Relaxed crystal structures

YbCuAl2 (R-3m), relaxed in r2SCAN:
{"group": "R-3m", "cell": {"a": 5.421, "c": 25.083}, "sites": [["Yb", "3a", 0, 0, 0], ["Yb", "6c", 0, 0, 0.144], ["Cu", "3b", 0, 0, 0.5], ["Cu", "6c", 0, 0, 0.3345], ["Al", "18h", 0.1663, 0.8337, 0.2534]]}

YAl2As (P4/mmm), relaxed in r2SCAN:
{"group": "P4/mmm", "cell": {"a": 4.032, "c": 15.742}, "sites": [["Y", "1a", 0, 0, 0], ["As", "1c", 0.5, 0.5, 0], ["As", "2g", 0, 0, 0.188], ["Y", "2h", 0.5, 0.5, 0.1828], ["Al", "2g", 0, 0, 0.3546], ["Al", "2h", 0.5, 0.5, 0.3804], ["Al", "2e", 0, 0.5, 0.5]]}

YAl2As (P4/mmm), relaxed in r2SCAN:
{"group": "P4/mmm", "cell": {"a": 4.113, "c": 14.269}, "sites": [["Y", "1a", 0, 0, 0], ["As", "1c", 0.5, 0.5, 0], ["As", "2g", 0, 0, 0.2072], ["Y", "2h", 0.5, 0.5, 0.1989], ["Al", "4i", 0, 0.5, 0.3704], ["Al", "1b", 0, 0, 0.5], ["Al", "1d", 0.5, 0.5, 0.5]]}

ZrNiAl2 (Cmcm), relaxed in r2SCAN:
{"group": "Cmcm", "cell": {"a": 4.047, "b": 9.549, "c": 6.474}, "sites": [["Zr", "4c", 0, 0.4326, 0.25], ["Ni", "4c", 0, 0.7086, 0.25], ["Al", "8f", 0, 0.1422, 0.05]]}
